Relaxed point defects in Hf7TiO16 (P-1)

Each is one defect in a periodic cell, named by the atoms that it adds and removes. Nearby atoms may have rearranged, and its site needn't be the most stable one. Unless it was free, the lattice is the bulk crystal's, which may come from another functional.

C in place of one O atom (CHf28O63Ti4, charge -2), loosely relaxed in r2SCAN:
96
Lattice="5.0514 -3.9134 -7.8987 -6.2215 -8.1871 0.0004 -5.5489 4.2761 -7.8934" pbc="T T T"
O -5.5 -6.644 -14.97
O -2.352 -2.588 -14.951
O -5.45 -3.914 -13.92
O -2.365 0.192 -13.948
Hf -3.365 -3.666 -13.575
Hf -6.361 -7.771 -13.526
O -1.433 -4.344 -12.981
C -4.489 -8.388 -12.909
Hf -6.305 -4.646 -12.093
Hf -3.162 -0.522 -12.14
O -4.093 -5.005 -11.953
O -1.048 -0.933 -11.924
O -2.88 -2.633 -11.774
Hf -3.8 -7.1 -11.571
O -6.074 -6.635 -11.633
Hf -0.7 -3.008 -11.585
O -4.86 -0.607 -10.988
O -8.025 -4.741 -10.897
O 0.41 -4.74 -10.907
O -2.534 -8.719 -10.844
O -5.552 -3.359 -10.712
O -2.448 0.795 -10.716
Hf -0.475 0.107 -10.15
Hf -3.574 -4.002 -10.14
O -7.963 -1.961 -9.964
O 0.463 -1.943 -10.009
O -4.789 2.172 -10.008
O -2.509 -5.952 -9.916
O -1.532 -3.663 -9.762
O -4.634 -7.822 -9.716
Hf -3.691 -9.849 -9.621
Ti -8.942 -5.836 -9.627
Ti -0.517 -5.795 -9.644
Hf -5.892 -1.694 -9.576
O -1.795 -10.554 -9.008
O -7.12 -6.445 -8.995
O 1.287 -6.426 -8.986
O -3.956 -2.334 -9.013
O -4.624 -5.093 -8.8
O -1.508 -0.964 -8.75
Hf -3.456 -6.782 -8.184
Hf -0.396 -2.693 -8.186
Hf -5.668 1.399 -8.199
Hf -8.829 -2.726 -8.146
O -3.515 0.997 -8.097
O -1.312 -7.178 -7.99
O -6.609 -3.06 -7.95
O 1.802 -3.044 -7.992
O -8.516 -4.803 -7.878
O -3.223 -8.862 -7.777
O -0.118 -4.772 -7.831
O -5.417 -0.665 -7.782
Hf -1.081 -9.257 -7.615
Hf -6.316 -5.141 -7.629
Hf 2.096 -5.109 -7.618
Hf -3.236 -1.033 -7.62
O -5.172 -6.868 -7.053
O -2.088 -2.75 -7.016
O -2.764 -5.49 -6.77
O -8.024 -1.427 -6.777
O 0.414 -1.42 -6.791
O -4.992 2.672 -6.826
Hf -0.84 -6.148 -6.207
Ti 2.25 -2.046 -6.156
Hf -3.038 2.086 -6.185
O -5.166 -4.121 -6.059
Ti -6.196 -2.034 -6.14
O -2.06 -0.037 -6.037
O -1.965 -9.958 -5.793
O -7.124 -5.91 -5.824
O 1.219 -5.883 -5.81
O -4.136 -1.817 -5.81
Hf -6.206 -7.938 -5.689
Hf -3.138 -3.815 -5.66
O -4.277 -8.636 -5.073
O -1.18 -4.464 -5.064
O 1.274 -3.063 -4.866
O -4.098 0.887 -4.854
O -1.877 -7.202 -4.787
O -7.047 -3.032 -4.837
Hf -6.032 -4.808 -4.229
Hf -2.937 -0.728 -4.227
O -0.731 -1.122 -4.068
O -3.872 -5.194 -4.019
O -5.719 -6.916 -3.866
O -2.634 -2.795 -3.839
Hf -3.568 -7.303 -3.655
Hf -0.432 -3.181 -3.69
O -2.176 0.589 -2.888
O -5.268 -3.445 -2.825
Hf -3.379 -4.17 -2.205
Hf -0.236 -0.096 -2.247
O -1.293 -3.929 -1.88
O -4.425 -7.985 -1.847
O -4.393 -5.242 -0.852
O -1.305 -1.191 -0.934

C in place of one O atom (CHf28O63Ti4), loosely relaxed in r2SCAN:
96
Lattice="5.0514 -3.9134 -7.8987 -6.2215 -8.1871 0.0004 -5.5489 4.2761 -7.8934" pbc="T T T"
O -2.325 -2.589 -14.966
O -5.444 -6.649 -14.894
O -5.435 -3.897 -13.928
O -2.28 0.188 -13.864
Hf -3.353 -3.637 -13.581
Hf -6.458 -7.722 -13.529
O -4.524 -8.376 -12.966
O -1.413 -4.335 -13.009
Hf -6.296 -4.635 -12.112
Hf -3.166 -0.538 -12.075
O -4.097 -5.016 -11.976
O -0.985 -0.914 -11.895
O -2.846 -2.635 -11.76
O -5.982 -6.702 -11.719
Hf -3.796 -7.089 -11.585
Hf -0.684 -3.012 -11.585
O -2.659 -8.78 -10.995
O 0.384 -4.757 -11.034
O -4.862 -0.584 -10.954
O -8.011 -4.757 -10.91
O -5.559 -3.35 -10.727
O -2.439 0.798 -10.677
Hf -3.623 -4.002 -10.144
Hf -0.502 0.1 -10.09
O -2.666 -6.025 -10.013
O 0.481 -1.997 -9.983
O -7.97 -1.922 -9.976
O -4.758 2.173 -9.993
O -4.649 -7.847 -9.77
Ti -0.704 -5.707 -9.775
O -1.564 -3.735 -9.779
Hf -3.683 -9.872 -9.591
Ti -8.93 -5.801 -9.633
Hf -5.9 -1.677 -9.571
O -1.753 -10.518 -9.031
O -7.122 -6.415 -8.992
O -3.96 -2.329 -9.03
O -4.641 -5.074 -8.771
O 0.959 -6.208 -8.678
O -1.487 -1.01 -8.75
Hf -3.495 -6.792 -8.161
Hf -0.342 -2.784 -8.2
Hf -8.817 -2.694 -8.16
Hf -5.643 1.405 -8.191
C 0.102 -5.066 -8.114
O -1.416 -7.241 -7.992
O -6.609 -3.038 -7.956
O -3.491 1.017 -8.016
O 1.881 -2.992 -7.909
O -3.261 -8.869 -7.771
O -8.524 -4.77 -7.833
O -5.401 -0.656 -7.794
Hf -1.087 -9.239 -7.606
Hf -6.321 -5.113 -7.612
Hf -3.22 -1.069 -7.628
Hf 2.244 -5.019 -7.509
O -2.064 -2.796 -7.05
O -5.218 -6.867 -7.048
O -2.765 -5.503 -6.767
O -8.007 -1.409 -6.779
O 0.386 -1.443 -6.776
O -4.959 2.707 -6.783
Hf -0.806 -6.171 -6.247
Hf -3.019 2.047 -6.224
Ti -6.198 -2.01 -6.15
Ti 2.208 -1.992 -6.139
O -5.174 -4.123 -6.035
O -2.075 -0.007 -6.042
O -1.939 -9.981 -5.794
O -7.186 -5.877 -5.806
O 1.271 -5.871 -5.751
O -4.118 -1.821 -5.842
Hf -6.225 -7.943 -5.685
Hf -3.117 -3.823 -5.67
O -4.286 -8.615 -5.082
O -1.153 -4.464 -5.092
O -7.11 -3.053 -4.862
O 1.3 -3.076 -4.859
O -1.878 -7.237 -4.797
O -4.05 0.986 -4.824
Hf -6.014 -4.8 -4.221
Hf -2.945 -0.724 -4.223
O -0.72 -1.121 -4.069
O -3.83 -5.198 -4.001
O -5.713 -6.903 -3.877
O -2.639 -2.792 -3.822
Hf -3.551 -7.295 -3.666
Hf -0.434 -3.183 -3.699
O -5.259 -3.495 -2.833
O -2.175 0.55 -2.845
Hf -0.213 -0.089 -2.262
Hf -3.412 -4.181 -2.234
O -1.324 -3.885 -1.862
O -4.398 -7.977 -1.847
O -1.265 -1.178 -0.921
O -4.37 -5.2 -0.815

C in place of one O atom (CHf28O63Ti4, charge +2), loosely relaxed in r2SCAN:
96
Lattice="5.0514 -3.9134 -7.8987 -6.2215 -8.1871 0.0004 -5.5489 4.2761 -7.8934" pbc="T T T"
O -5.435 -6.625 -14.884
O -2.341 -2.599 -14.918
O -5.431 -3.903 -13.868
O -2.335 0.187 -13.936
Hf -6.497 -7.717 -13.552
Hf -3.35 -3.677 -13.533
O -4.543 -8.364 -12.975
O -1.411 -4.367 -12.938
Hf -6.3 -4.665 -12.069
Hf -3.171 -0.517 -12.075
O -4.09 -5.021 -11.945
O -1.007 -0.871 -11.938
O -5.99 -6.706 -11.722
O -2.833 -2.616 -11.746
Hf -3.795 -7.092 -11.601
Hf -0.655 -2.945 -11.608
O -2.653 -8.787 -11
O 0.478 -4.637 -10.993
O -8.019 -4.755 -10.879
O -4.863 -0.57 -10.948
O -5.535 -3.337 -10.733
O -2.446 0.817 -10.678
Ti -0.679 -5.756 -10.094
Hf -3.585 -3.966 -10.142
Hf -0.478 0.16 -10.128
O -2.625 -6.013 -10.035
O -7.967 -1.935 -9.982
O 0.467 -1.878 -10.027
O -4.796 2.183 -9.974
O -4.626 -7.793 -9.764
O -1.49 -3.715 -9.765
Hf -3.671 -9.841 -9.605
Ti -8.94 -5.803 -9.617
Hf -5.888 -1.678 -9.564
O -1.798 -10.56 -8.954
O -7.108 -6.394 -8.992
O -3.938 -2.304 -9.022
O 1.041 -6.383 -8.875
O -4.608 -5.048 -8.775
O -1.498 -0.927 -8.732
Hf -3.488 -6.721 -8.163
C -0.168 -5.962 -8.191
Hf -8.803 -2.698 -8.158
Hf -0.451 -2.585 -8.24
Hf -5.661 1.408 -8.171
O -1.114 -7.089 -7.999
O 1.599 -3.194 -7.976
O -6.604 -3.028 -7.961
O -3.504 1.038 -8.02
O -3.125 -8.766 -7.827
O -8.517 -4.759 -7.83
O -5.406 -0.649 -7.768
Hf -1.026 -9.26 -7.581
Hf -6.31 -5.091 -7.632
Hf -3.264 -1.026 -7.603
Hf 2.184 -5.127 -7.518
O -5.167 -6.825 -7.035
O -2.066 -2.766 -7.036
O -2.672 -5.488 -6.767
O -8.002 -1.405 -6.766
O 0.443 -1.368 -6.825
O -4.97 2.733 -6.805
Hf -3.015 2.083 -6.238
O -5.159 -4.107 -6.056
Ti -6.196 -2.012 -6.144
Ti 2.17 -2.014 -6.094
O -2.054 0.014 -6.062
Hf -0.821 -6.148 -5.986
O -1.956 -9.998 -5.793
O -7.166 -5.871 -5.825
O -4.111 -1.801 -5.814
Hf -6.213 -7.918 -5.691
O 1.245 -5.831 -5.722
Hf -3.132 -3.799 -5.653
O -4.28 -8.644 -5.069
O -1.164 -4.427 -5.023
O -7.115 -3.071 -4.882
O -4.046 0.999 -4.866
O -1.902 -7.276 -4.752
O 1.282 -3.053 -4.843
Hf -6.025 -4.851 -4.28
Hf -2.895 -0.691 -4.246
O -0.72 -1.101 -4.078
O -3.828 -5.218 -4.037
O -5.715 -6.917 -3.867
O -2.642 -2.774 -3.806
Hf -3.58 -7.313 -3.624
Hf -0.436 -3.137 -3.632
O -5.268 -3.516 -2.938
O -2.155 0.601 -2.863
Hf -3.382 -4.211 -2.253
Hf -0.241 -0.085 -2.227
O -4.42 -7.981 -1.82
O -1.329 -3.904 -1.842
O -1.329 -1.211 -0.917
O -4.384 -5.223 -0.847

C in place of one O atom (CHf28O63Ti4, charge +4), loosely relaxed in r2SCAN:
96
Lattice="5.0514 -3.9134 -7.8987 -6.2215 -8.1871 0.0004 -5.5489 4.2761 -7.8934" pbc="T T T"
O -5.427 -6.633 -14.883
O -2.307 -2.615 -14.835
O -5.429 -3.896 -13.883
O -2.329 0.196 -13.91
Hf -6.495 -7.714 -13.541
Hf -3.362 -3.706 -13.496
O -4.521 -8.353 -12.985
O -1.414 -4.502 -12.704
Hf -6.304 -4.666 -12.069
Hf -3.173 -0.519 -12.061
O -4.115 -5.03 -11.922
O -1.01 -0.857 -11.916
O -2.835 -2.612 -11.759
O -6.008 -6.711 -11.714
Hf -3.872 -7.118 -11.573
Hf -0.644 -2.88 -11.539
Ti -1.042 -5.813 -11.135
O -2.658 -8.799 -10.994
O 0.443 -4.727 -10.951
O -8.013 -4.762 -10.877
O -4.858 -0.562 -10.936
O -5.529 -3.305 -10.754
O -2.46 0.82 -10.662
O -2.597 -6.011 -10.069
Hf -3.588 -3.915 -10.12
Hf -0.504 0.171 -10.108
O -7.959 -1.951 -9.997
O 0.479 -1.87 -10.005
O -4.797 2.174 -9.955
O -4.639 -7.779 -9.75
O -1.525 -3.635 -9.753
Hf -3.654 -9.843 -9.583
Ti -8.957 -5.794 -9.612
Hf -5.889 -1.673 -9.593
O -7.124 -6.397 -8.98
O -3.962 -2.28 -8.989
O -1.797 -10.585 -8.935
O 1.148 -6.488 -8.829
O -4.62 -5.039 -8.787
O -1.496 -0.919 -8.702
Hf -3.535 -6.703 -8.17
C 0.074 -6.228 -8.16
Hf -8.809 -2.71 -8.157
Hf -0.457 -2.592 -8.24
O -0.914 -7.073 -8.137
Hf -5.667 1.401 -8.133
O -6.6 -3.039 -7.969
O -3.535 1.009 -7.991
O -3.05 -8.698 -7.86
O 1.607 -3.189 -7.948
O -8.52 -4.768 -7.814
O -5.446 -0.697 -7.675
Hf -1.008 -9.29 -7.593
Hf -6.331 -5.115 -7.634
Hf -3.232 -1.024 -7.573
Hf 2.229 -5.093 -7.479
O -5.167 -6.809 -7.016
O -2.059 -2.762 -7.004
O -2.612 -5.497 -6.819
O 0.46 -1.36 -6.827
O -4.966 2.729 -6.78
O -7.958 -1.457 -6.702
Ti -6.112 -2.048 -6.295
Hf -3.029 2.066 -6.219
O -5.209 -4.066 -6.055
Ti 2.162 -2.027 -6.072
Hf -0.833 -6.129 -5.95
O -2.067 0.009 -6.024
O -1.946 -9.996 -5.802
O -7.168 -5.869 -5.808
O -4.125 -1.823 -5.786
Hf -6.226 -7.943 -5.674
O 1.231 -5.818 -5.72
Hf -3.13 -3.811 -5.651
O -4.282 -8.651 -5.064
O -1.18 -4.443 -4.989
O -1.9 -7.271 -4.759
O 1.269 -3.059 -4.835
O -4.06 0.985 -4.827
O -7.005 -2.981 -4.67
Hf -6.033 -4.915 -4.272
Hf -2.91 -0.693 -4.192
O -3.841 -5.245 -4.071
O -0.722 -1.106 -4.058
O -5.724 -6.943 -3.842
O -2.64 -2.797 -3.801
Hf -3.582 -7.339 -3.625
Hf -0.431 -3.13 -3.611
O -5.223 -3.495 -2.966
O -2.17 0.578 -2.816
Hf -3.335 -4.255 -2.284
Hf -0.233 -0.106 -2.211
O -4.41 -8.002 -1.811
O -1.319 -3.922 -1.813
O -4.361 -5.246 -0.862
O -1.312 -1.232 -0.882

C in place of one O atom (CHf28O63Ti4, charge -1, atomic moments summing to 0.5 μB), loosely relaxed in r2SCAN:
96
Lattice="5.0514 -3.9134 -7.8987 -6.2215 -8.1871 0.0004 -5.5489 4.2761 -7.8934" pbc="T T T"
O -2.355 -2.588 -14.956
O -5.442 -6.65 -14.905
O -5.443 -3.918 -13.911
O -2.36 0.175 -13.948
Hf -6.452 -7.746 -13.56
Hf -3.359 -3.659 -13.578
O -1.42 -4.338 -12.982
C -4.473 -8.388 -12.935
Hf -6.302 -4.645 -12.09
Hf -3.167 -0.525 -12.136
O -4.078 -5.005 -11.948
O -1.009 -0.915 -11.93
O -2.862 -2.622 -11.773
O -6.05 -6.654 -11.65
Hf -0.695 -3.005 -11.577
Hf -3.783 -7.056 -11.53
O -4.857 -0.604 -10.99
O -2.57 -8.738 -10.862
O -8.022 -4.745 -10.901
O 0.412 -4.738 -10.914
O -5.545 -3.357 -10.72
O -2.446 0.8 -10.721
Hf -3.571 -3.995 -10.132
Hf -0.494 0.115 -10.124
O -7.96 -1.956 -9.98
O 0.468 -1.934 -10.002
O -4.785 2.176 -10.01
O -2.514 -5.967 -9.923
O -1.529 -3.669 -9.762
O -4.636 -7.823 -9.734
Hf -3.686 -9.866 -9.59
Ti -8.948 -5.828 -9.637
Ti -0.511 -5.798 -9.648
Hf -5.892 -1.688 -9.583
O -1.777 -10.562 -8.983
O -7.131 -6.432 -8.989
O 1.282 -6.43 -8.995
O -3.959 -2.335 -9.017
O -4.622 -5.095 -8.802
O -1.517 -0.969 -8.748
Hf -3.454 -6.781 -8.17
Hf -8.811 -2.72 -8.165
Hf -0.399 -2.699 -8.183
Hf -5.679 1.4 -8.204
O -3.515 0.995 -8.099
O -1.312 -7.184 -7.983
O -6.611 -3.057 -7.96
O 1.8 -3.05 -7.981
O -3.22 -8.861 -7.771
O -8.522 -4.793 -7.847
O -0.12 -4.777 -7.835
O -5.418 -0.665 -7.784
Hf -1.064 -9.248 -7.604
Hf -6.309 -5.135 -7.628
Hf 2.086 -5.119 -7.626
Hf -3.247 -1.05 -7.623
O -5.174 -6.867 -7.053
O -2.095 -2.752 -7.018
O -2.767 -5.489 -6.767
O -8.012 -1.419 -6.781
O 0.409 -1.418 -6.793
O -4.992 2.679 -6.834
Hf -0.84 -6.147 -6.203
Ti 2.234 -2.043 -6.157
Hf -3.024 2.022 -6.241
O -5.184 -4.108 -6.052
Ti -6.199 -2.029 -6.141
O -2.072 -0.029 -6.044
O -1.959 -9.984 -5.798
O -7.133 -5.918 -5.83
O 1.22 -5.881 -5.808
O -4.142 -1.808 -5.806
Hf -6.205 -7.938 -5.687
Hf -3.144 -3.812 -5.656
O -4.278 -8.638 -5.078
O -1.186 -4.465 -5.061
O 1.274 -3.067 -4.873
O -1.879 -7.213 -4.793
O -7.08 -3.035 -4.839
O -4.072 0.942 -4.832
Hf -6.043 -4.812 -4.228
Hf -2.932 -0.727 -4.219
O -0.736 -1.119 -4.073
O -3.878 -5.194 -4.024
O -5.722 -6.916 -3.864
O -2.64 -2.792 -3.838
Hf -3.57 -7.302 -3.661
Hf -0.436 -3.179 -3.694
O -2.173 0.581 -2.869
O -5.283 -3.454 -2.826
Hf -3.381 -4.172 -2.213
Hf -0.232 -0.098 -2.246
O -1.295 -3.928 -1.886
O -4.414 -7.99 -1.843
O -1.308 -1.194 -0.936
O -4.39 -5.252 -0.849

C in place of one O atom (CHf28O63Ti4, charge +1, atomic moments summing to 0.7 μB), loosely relaxed in r2SCAN:
96
Lattice="5.0514 -3.9134 -7.8987 -6.2215 -8.1871 0.0004 -5.5489 4.2761 -7.8934" pbc="T T T"
O -2.329 -2.598 -14.956
O -5.445 -6.64 -14.899
O -5.44 -3.903 -13.906
O -2.279 0.199 -13.855
Hf -3.36 -3.649 -13.57
Hf -6.452 -7.72 -13.534
O -4.525 -8.373 -12.974
O -1.417 -4.337 -13
Hf -6.293 -4.652 -12.099
Hf -3.171 -0.531 -12.059
O -4.097 -5.023 -11.964
O -0.991 -0.907 -11.898
O -2.852 -2.628 -11.764
O -5.984 -6.709 -11.716
Hf -3.796 -7.099 -11.589
Hf -0.691 -2.996 -11.591
O -2.664 -8.793 -11.001
O 0.367 -4.765 -11.038
O -4.868 -0.583 -10.956
O -8.019 -4.763 -10.911
O -5.559 -3.353 -10.723
O -2.443 0.792 -10.666
Hf -3.619 -3.992 -10.142
Hf -0.492 0.11 -10.098
O -2.654 -6.039 -10.023
O 0.472 -1.976 -9.991
O -7.974 -1.929 -9.986
O -4.764 2.174 -9.992
Ti -0.723 -5.765 -9.879
O -4.64 -7.84 -9.765
O -1.555 -3.731 -9.784
Hf -3.685 -9.876 -9.592
Ti -8.931 -5.802 -9.624
Hf -5.898 -1.681 -9.569
O -1.754 -10.516 -9.024
O -7.115 -6.41 -8.996
O -3.954 -2.318 -9.034
O 0.994 -6.119 -8.765
O -4.623 -5.075 -8.769
O -1.482 -0.995 -8.733
Hf -3.49 -6.791 -8.154
C 0.154 -5.14 -8.193
Hf -8.814 -2.695 -8.157
Hf -0.375 -2.706 -8.204
Hf -5.64 1.401 -8.189
O -1.384 -7.202 -7.969
O -6.61 -3.036 -7.96
O -3.493 1.019 -8.015
O 1.824 -3.03 -7.926
O -3.249 -8.871 -7.775
O -8.525 -4.771 -7.833
O -5.402 -0.657 -7.788
Hf -1.074 -9.23 -7.605
Hf -6.315 -5.11 -7.619
Hf -3.236 -1.059 -7.62
Hf 2.284 -5.032 -7.46
O -2.068 -2.794 -7.055
O -5.203 -6.858 -7.039
O -2.745 -5.491 -6.768
O -8.007 -1.418 -6.766
O 0.389 -1.423 -6.784
O -4.963 2.704 -6.778
Hf -0.846 -6.192 -6.158
Hf -3.02 2.049 -6.223
Ti -6.203 -2.01 -6.146
Ti 2.208 -1.986 -6.135
O -5.175 -4.119 -6.039
O -2.076 -0.006 -6.04
O -1.939 -9.977 -5.795
O -7.182 -5.879 -5.811
O 1.251 -5.867 -5.761
O -4.115 -1.816 -5.836
Hf -6.231 -7.933 -5.686
Hf -3.128 -3.814 -5.67
O -4.285 -8.62 -5.085
O -1.156 -4.454 -5.085
O -7.104 -3.055 -4.852
O 1.298 -3.071 -4.865
O -1.876 -7.234 -4.779
O -4.047 0.986 -4.818
Hf -6.025 -4.822 -4.24
Hf -2.939 -0.722 -4.225
O -0.727 -1.119 -4.07
O -3.831 -5.217 -4.024
O -5.718 -6.914 -3.873
O -2.647 -2.796 -3.817
Hf -3.568 -7.313 -3.656
Hf -0.43 -3.172 -3.69
O -5.257 -3.53 -2.839
O -2.185 0.54 -2.832
Hf -3.379 -4.225 -2.268
Hf -0.223 -0.09 -2.25
O -1.323 -3.893 -1.859
O -4.405 -7.973 -1.841
O -1.26 -1.181 -0.899
O -4.349 -5.167 -0.803

C in place of one O atom (CHf28O63Ti4, charge +3, atomic moments summing to 0.7 μB), loosely relaxed in r2SCAN:
96
Lattice="5.0514 -3.9134 -7.8987 -6.2215 -8.1871 0.0004 -5.5489 4.2761 -7.8934" pbc="T T T"
O -2.283 -2.522 -14.863
O -4.781 -6.955 -14.325
O -5.409 -3.909 -13.963
O -2.36 0.212 -13.924
Hf -3.349 -3.68 -13.593
Hf -6.617 -7.775 -13.478
O -1.437 -4.508 -12.926
Hf -6.266 -4.652 -12.14
Hf -3.203 -0.554 -12.123
O -0.974 -0.915 -11.961
O -4.104 -5.012 -11.946
O -2.815 -2.645 -11.777
O -5.95 -6.786 -11.702
Hf -0.68 -3.043 -11.553
Hf -3.853 -6.994 -11.325
O -2.762 -8.777 -11.012
O -7.992 -4.774 -10.96
O -4.857 -0.577 -10.983
O 0.418 -4.757 -10.91
O -5.535 -3.324 -10.785
O -2.436 0.778 -10.725
Hf -3.592 -3.963 -10.134
O -7.953 -1.926 -10.052
Hf -0.533 0.073 -10.078
O -2.616 -6.023 -9.982
O 0.443 -1.978 -9.998
O -4.763 2.189 -9.973
O -4.69 -7.856 -9.654
Ti -8.921 -5.805 -9.692
O -1.535 -3.752 -9.747
Ti -0.515 -5.805 -9.645
Hf -5.886 -1.68 -9.638
Hf -3.713 -9.905 -9.532
O 1.258 -6.455 -8.99
O -7.115 -6.446 -9.005
O -3.97 -2.315 -9.025
O -1.734 -10.531 -8.942
O -4.648 -5.081 -8.798
O -1.519 -1.007 -8.729
Hf -8.699 -2.728 -8.249
Hf -0.423 -2.747 -8.167
Hf -5.672 1.448 -8.169
Hf -3.503 -6.747 -8.102
O -6.601 -3.062 -8.064
O -1.348 -7.107 -7.997
O 1.788 -3.059 -7.962
O -3.537 0.992 -8.005
O -8.485 -4.819 -7.922
O -3.218 -8.828 -7.753
O -0.116 -4.794 -7.82
O -5.416 -0.694 -7.73
Hf -1.1 -9.091 -7.631
Hf -6.333 -5.13 -7.641
Hf 2.079 -5.133 -7.62
Hf -3.212 -1.077 -7.603
O -5.203 -6.813 -6.987
O -2.1 -2.77 -6.987
O -7.896 -1.282 -6.961
O 0.4 -1.429 -6.787
O -2.809 -5.45 -6.729
O -4.892 2.778 -6.748
Ti -6.12 -1.891 -6.336
Hf -3 1.979 -6.287
Hf -0.847 -6.075 -6.175
Ti 2.137 -2.039 -6.148
O -2.072 -0.016 -6.034
O -1.733 -10.066 -5.906
O -5.355 -3.943 -5.938
O -7.192 -5.925 -5.804
O 1.227 -5.873 -5.795
O -4.111 -1.767 -5.802
Hf -6.229 -7.955 -5.671
C -9.055 -3.882 -5.617
Hf -3.19 -3.785 -5.607
O -7.817 -3.353 -5.263
O -4.269 -8.653 -5.092
O -1.227 -4.455 -5.009
O -1.871 -7.266 -4.853
O 1.248 -3.078 -4.873
O -4.038 1.026 -4.797
Hf -6.104 -4.896 -4.23
Hf -2.918 -0.719 -4.19
O -3.924 -5.193 -4.036
O -0.738 -1.112 -4.049
O -5.733 -6.919 -3.865
O -2.67 -2.789 -3.784
Hf -3.55 -7.296 -3.699
Hf -0.457 -3.164 -3.657
O -5.395 -3.492 -2.817
O -2.163 0.561 -2.807
Hf -3.402 -4.192 -2.212
Hf -0.213 -0.083 -2.213
O -4.37 -7.973 -1.853
O -1.291 -3.91 -1.823
O -1.268 -1.171 -0.868
O -4.4 -5.341 -0.784
